Relaxed structures: I41/amd YPO4(110) on R-3m YOF(0001)

3 cells of YPO4(110) on 7 of YOF(0001), with [1-10] along [41-50]; the film is strained by +3.2% and −4.0% in the plane and −0.1% along its normal. The learned potential PET-MAD placed the film on the substrate, for up to three pairs of terminations. DFT then relaxed up to 6 Å on each side of the interface, with the rest of the substrate held and the rest of the film rigid, and the same atoms of each slab alone.

The interface (42 F, 138 O, 24 P and 66 Y atoms), relaxed in r2SCAN+rVV10:
270
Lattice="-1.893 9.8364 0 -7.5721 -6.5576 0 0 0 51.2" pbc="T T F"
F -7.569 -2.182 6.708
F -3.784 -2.182 6.708
F -5.677 1.097 6.708
F -1.891 1.097 6.708
F -7.569 4.375 6.708
F -3.784 4.375 6.708
F -1.891 7.654 6.708
Y -7.572 -4.372 7.771
Y -5.679 -1.093 7.771
Y -1.893 -1.093 7.771
Y -7.572 2.186 7.771
Y -3.786 2.185 7.771
Y -5.679 5.464 7.771
Y -1.893 5.464 7.771
O -5.678 -3.279 8.341
O -7.571 0 8.341
O -3.784 0 8.341
O -9.464 3.279 8.341
O -5.678 3.279 8.341
O -1.892 3.279 8.341
O -3.784 6.558 8.341
O -7.572 -4.371 10.027
O -5.678 -1.092 10.027
O -1.893 -1.092 10.027
O -7.572 2.186 10.027
O -3.785 2.186 10.027
O -5.678 5.465 10.027
O -1.893 5.465 10.027
Y -5.68 -3.278 10.589
Y -7.573 0 10.589
Y -3.787 0 10.589
Y -0.001 0.001 10.589
Y -5.68 3.279 10.589
Y -1.894 3.279 10.589
Y -3.787 6.558 10.589
F -7.572 -2.186 11.648
F -3.786 -2.186 11.648
F -5.679 1.093 11.648
F -1.893 1.093 11.648
F -7.572 4.372 11.648
F -3.786 4.372 11.648
F -1.893 7.65 11.648
F -5.679 -3.279 13.005
F -7.572 0 13.005
F -3.786 0 13.005
F 0 0 13.005
F -5.679 3.279 13.005
F -1.893 3.279 13.005
F -3.786 6.558 13.005
Y -7.572 -2.186 14.051
Y -3.786 -2.186 14.051
Y -5.679 1.093 14.051
Y -1.893 1.093 14.051
Y -7.572 4.372 14.051
Y -3.786 4.372 14.051
Y -1.893 7.65 14.051
O -7.572 -4.372 14.607
O -5.679 -1.093 14.607
O -1.893 -1.093 14.607
O -7.572 2.186 14.607
O -3.786 2.186 14.607
O -5.679 5.465 14.607
O -1.893 5.465 14.607
O -7.572 -2.186 16.324
O -3.786 -2.186 16.324
O -5.679 1.093 16.324
O -1.893 1.093 16.324
O -7.572 4.372 16.324
O -3.786 4.372 16.324
O -1.893 7.65 16.324
Y -7.572 -4.372 16.88
Y -5.679 -1.093 16.88
Y -1.893 -1.093 16.88
Y -7.572 2.186 16.88
Y -3.786 2.186 16.88
Y -5.679 5.465 16.88
Y -1.893 5.465 16.88
F -5.679 -3.279 17.926
F -7.572 0 17.926
F -3.786 0 17.926
F 0 0 17.926
F -5.679 3.279 17.926
F -1.893 3.279 17.926
F -3.786 6.558 17.926
F -7.569 -4.369 19.306
F -5.689 -1.095 19.289
F -1.906 -1.094 19.267
F -7.538 2.206 19.315
F -3.769 2.207 19.297
F -1.904 5.414 19.283
F -5.687 5.475 19.28
Y -7.537 0.015 20.34
Y -3.788 -0.018 20.345
Y -9.424 3.262 20.313
Y -1.917 3.277 20.32
Y -3.824 6.571 20.304
Y -5.667 -3.246 20.363
Y -5.676 3.261 20.38
O -1.912 7.602 20.788
O -7.588 -2.188 20.929
O -3.803 -2.163 20.909
O -1.877 1.036 20.882
O -5.604 1.091 20.908
O -7.531 4.437 20.937
O -3.83 4.401 20.933
O -7.496 0.173 22.547
O -9.345 3.18 22.52
O -2.008 3.192 22.54
O -3.861 6.639 22.604
O -5.618 -3.17 22.724
O -3.796 -0.033 22.735
O -5.72 3.187 22.688
Y -1.839 1.082 23.082
Y -1.908 7.605 23.062
Y -7.67 -2.236 23.164
Y -7.563 4.423 23.194
Y -3.783 4.406 23.17
Y -3.75 -2.212 23.278
Y -5.649 1.067 23.285
F -1.882 5.457 23.645
F -7.566 -4.463 23.804
F -5.667 5.307 24.319
F -1.519 -0.635 24.497
F -3.726 2.277 24.508
F -6.589 -0.903 24.675
F -8.945 0.868 25.174
O -4.371 -1.386 25.446
O -8.068 -2.946 25.549
O -8.247 3.464 25.483
O -6.121 2.113 25.566
O -2.835 4.573 25.734
O -4.151 7.217 25.918
P -7.21 2.819 26.405
P -3.362 -1.805 26.539
P -1.624 4.029 26.49
Y -2.471 8.699 26.509
Y -6.305 -1.993 26.606
Y -4.371 3.251 26.569
O -2.732 -0.57 27.241
O -6.428 3.895 27.218
O -2.215 2.832 27.298
O -8.473 -1.53 27.428
O -7.924 1.879 27.398
O -4.262 -2.589 27.522
O -6.5 -3.838 28.042
O -0.412 0.654 28.041
O -6.094 -0.347 28.068
O -4.559 1.647 28.119
O -4.168 5.02 28.155
O -2.692 7.139 28.208
P -7.232 -4.876 28.902
Y -2.464 1.12 28.908
Y -6.281 5.497 28.947
Y -8.185 0.109 28.977
P -5.318 0.622 28.973
P -3.437 6.061 29.013
O -4.238 -0.087 29.79
O -6.383 1.276 29.849
O -0.732 2.336 29.79
O -8.04 4.28 29.756
O -2.346 5.415 29.877
O -4.537 6.705 29.869
O -5.2 -2.807 30.524
O -7.349 -1.46 30.514
O -1.671 -0.38 30.507
O -8.968 1.575 30.539
O -3.304 2.66 30.517
O -5.471 3.993 30.525
P -6.276 -2.132 31.383
Y -3.436 -1.586 31.383
Y -7.222 2.786 31.383
P -4.383 3.332 31.383
Y -1.543 3.879 31.383
P -2.49 8.797 31.383
O -7.027 -3.157 32.241
O -5.526 -1.107 32.241
O -5.134 2.307 32.241
O -9.312 3.264 32.241
O -3.633 4.357 32.241
O -3.241 7.772 32.241
O -7.419 1.079 32.949
O -1.74 2.171 32.949
O -5.526 6.543 32.949
O -3.239 0.12 32.951
O -7.025 4.492 32.951
O -1.346 5.585 32.951
Y -7.222 -4.866 33.807
P -8.169 0.054 33.808
Y -5.329 0.599 33.807
P -2.49 1.147 33.808
P -6.276 5.519 33.808
Y -3.436 6.064 33.807
O -5.462 -3.646 34.665
O -7.092 -0.616 34.668
O -1.413 0.477 34.668
O -3.569 1.818 34.665
O -5.199 4.849 34.668
O -1.676 7.283 34.665
O -8.038 -3.35 35.373
O -4.514 -0.915 35.372
O -6.145 2.114 35.373
O -8.3 3.457 35.372
O -2.621 4.55 35.372
O -4.252 7.579 35.373
Y -6.276 -2.132 36.231
P -3.437 -1.586 36.231
P -7.223 2.786 36.231
Y -4.383 3.332 36.231
P -1.544 3.879 36.231
Y -2.49 8.797 36.231
O -4.188 -2.611 37.09
O -8.366 -1.654 37.09
O -2.687 -0.561 37.09
O -7.973 1.761 37.09
O -2.294 2.854 37.09
O -6.473 3.811 37.09
O -6.472 -3.84 37.797
O -6.079 -0.426 37.799
O -0.4 0.667 37.799
O -4.579 1.625 37.797
O -4.186 5.039 37.799
O -2.686 7.09 37.797
P -7.223 -4.864 38.656
Y -8.169 0.053 38.656
P -5.33 0.601 38.656
Y -2.49 1.146 38.656
Y -6.276 5.517 38.656
P -3.437 6.065 38.656
O -4.253 -0.064 39.525
O -6.408 1.266 39.522
O -0.729 2.359 39.522
O -8.039 4.308 39.525
O -2.36 5.401 39.525
O -4.515 6.731 39.522
O -5.191 -2.788 40.208
O -7.363 -1.475 40.209
O -1.684 -0.382 40.209
O -8.977 1.584 40.208
O -3.298 2.677 40.208
O -5.47 3.99 40.209
P -6.277 -2.131 41.062
Y -3.437 -1.586 41.11
Y -7.223 2.786 41.11
P -4.384 3.334 41.062
Y -1.544 3.879 41.11
P -2.491 8.798 41.062
O -7.011 -3.174 41.917
O -5.542 -1.088 41.916
O -5.118 2.291 41.917
O -9.328 3.284 41.916
O -3.649 4.377 41.916
O -3.225 7.756 41.917
O -3.16 0.048 42.742
O -7.499 1.153 42.743
O -1.82 2.246 42.743
O -6.946 4.419 42.742
O -1.267 5.512 42.742
O -5.606 6.618 42.743
Y -7.221 -4.862 43.396
Y -5.328 0.603 43.396
Y -3.435 6.067 43.396
P -8.168 0.053 43.649
P -2.489 1.146 43.649
P -6.274 5.517 43.649
O -5.567 -3.807 44.461
O -6.982 -0.464 44.456
O -1.303 0.629 44.456
O -3.674 1.658 44.461
O -5.089 5.001 44.456
O -1.781 7.122 44.461

The strained slab of I41/amd YPO4(110) alone (96 O, 24 P and 24 Y atoms), relaxed in r2SCAN+rVV10:
144
Lattice="-1.893 9.8364 0 -7.5721 -6.5576 0 0 0 32" pbc="T T F"
O -7.926 -3.201 6.576
O -4.611 -1.07 6.574
O -6.033 2.264 6.576
O -8.396 3.302 6.574
O -2.718 4.395 6.574
O -4.14 7.729 6.576
P -3.429 -1.587 7.386
P -7.215 2.784 7.386
P -1.536 3.877 7.386
Y -6.269 -2.133 7.609
Y -4.375 3.331 7.609
Y -2.483 8.796 7.609
O -4.105 -2.685 8.288
O -8.432 -1.58 8.286
O -2.753 -0.487 8.285
O -7.891 1.686 8.288
O -2.212 2.78 8.288
O -6.539 3.885 8.286
O -6.477 -3.824 9.103
O -6.06 -0.442 9.101
O -0.381 0.651 9.101
O -4.584 1.641 9.103
O -4.167 5.022 9.101
O -2.691 7.106 9.103
Y -8.161 0.052 9.916
Y -2.482 1.145 9.916
Y -6.268 5.517 9.916
P -7.215 -4.866 9.957
P -5.322 0.599 9.957
P -3.429 6.063 9.957
O -4.235 -0.061 10.81
O -6.408 1.257 10.812
O -0.729 2.35 10.812
O -8.021 4.311 10.81
O -2.342 5.404 10.81
O -4.515 6.722 10.812
O -5.188 -2.799 11.499
O -7.348 -1.469 11.498
O -1.669 -0.376 11.498
O -8.974 1.572 11.499
O -3.295 2.665 11.499
O -5.455 3.995 11.498
P -6.268 -2.134 12.364
Y -3.428 -1.588 12.364
Y -7.214 2.784 12.364
P -4.375 3.331 12.364
Y -1.535 3.877 12.364
P -2.482 8.795 12.364
O -7.019 -3.159 13.223
O -5.518 -1.109 13.223
O -5.126 2.306 13.223
O -9.304 3.263 13.223
O -3.625 4.356 13.223
O -3.233 7.771 13.223
O -3.231 0.119 13.932
O -7.411 1.077 13.931
O -1.732 2.17 13.931
O -7.017 4.49 13.932
O -1.338 5.583 13.932
O -5.518 6.541 13.931
Y -7.214 -4.867 14.789
P -8.161 0.053 14.789
Y -5.321 0.597 14.789
P -2.482 1.146 14.789
P -6.268 5.517 14.789
Y -3.428 6.062 14.789
O -5.454 -3.648 15.646
O -7.084 -0.618 15.65
O -1.405 0.475 15.65
O -3.561 1.817 15.646
O -5.191 4.847 15.65
O -1.668 7.281 15.646
O -8.03 -3.352 16.355
O -4.506 -0.917 16.354
O -6.137 2.113 16.355
O -8.292 3.455 16.354
O -2.613 4.548 16.354
O -4.244 7.577 16.355
Y -6.268 -2.134 17.213
P -3.429 -1.588 17.213
P -7.215 2.784 17.213
Y -4.375 3.331 17.213
P -1.536 3.877 17.213
Y -2.482 8.795 17.213
O -4.179 -2.612 18.071
O -8.358 -1.655 18.071
O -2.679 -0.563 18.071
O -7.966 1.759 18.071
O -2.286 2.852 18.071
O -6.465 3.809 18.071
O -6.464 -3.841 18.779
O -6.071 -0.428 18.781
O -0.392 0.665 18.781
O -4.571 1.623 18.779
O -4.178 5.037 18.781
O -2.678 7.088 18.779
P -7.215 -4.865 19.637
Y -8.161 0.051 19.637
P -5.322 0.599 19.637
Y -2.482 1.144 19.637
Y -6.268 5.516 19.637
P -3.429 6.064 19.637
O -4.245 -0.065 20.506
O -6.4 1.264 20.504
O -0.721 2.357 20.504
O -8.031 4.306 20.506
O -2.352 5.399 20.506
O -4.506 6.729 20.504
O -5.183 -2.79 21.19
O -7.355 -1.476 21.19
O -1.676 -0.383 21.19
O -8.969 1.582 21.19
O -3.29 2.675 21.19
O -5.462 3.988 21.19
P -6.269 -2.133 22.044
P -4.376 3.332 22.044
P -2.483 8.797 22.044
Y -3.429 -1.587 22.091
Y -7.215 2.784 22.091
Y -1.536 3.877 22.091
O -7.003 -3.176 22.898
O -5.534 -1.09 22.897
O -5.11 2.289 22.898
O -9.32 3.282 22.897
O -3.641 4.375 22.897
O -3.217 7.754 22.898
O -3.152 0.046 23.724
O -7.491 1.151 23.724
O -1.812 2.244 23.724
O -6.938 4.418 23.724
O -1.259 5.511 23.724
O -5.598 6.616 23.724
Y -7.213 -4.864 24.377
Y -5.32 0.601 24.377
Y -3.427 6.065 24.377
P -8.16 0.051 24.631
P -2.481 1.144 24.631
P -6.266 5.516 24.631
O -5.559 -3.809 25.442
O -6.974 -0.465 25.438
O -1.295 0.628 25.438
O -3.666 1.656 25.442
O -5.081 4.999 25.438
O -1.773 7.12 25.442
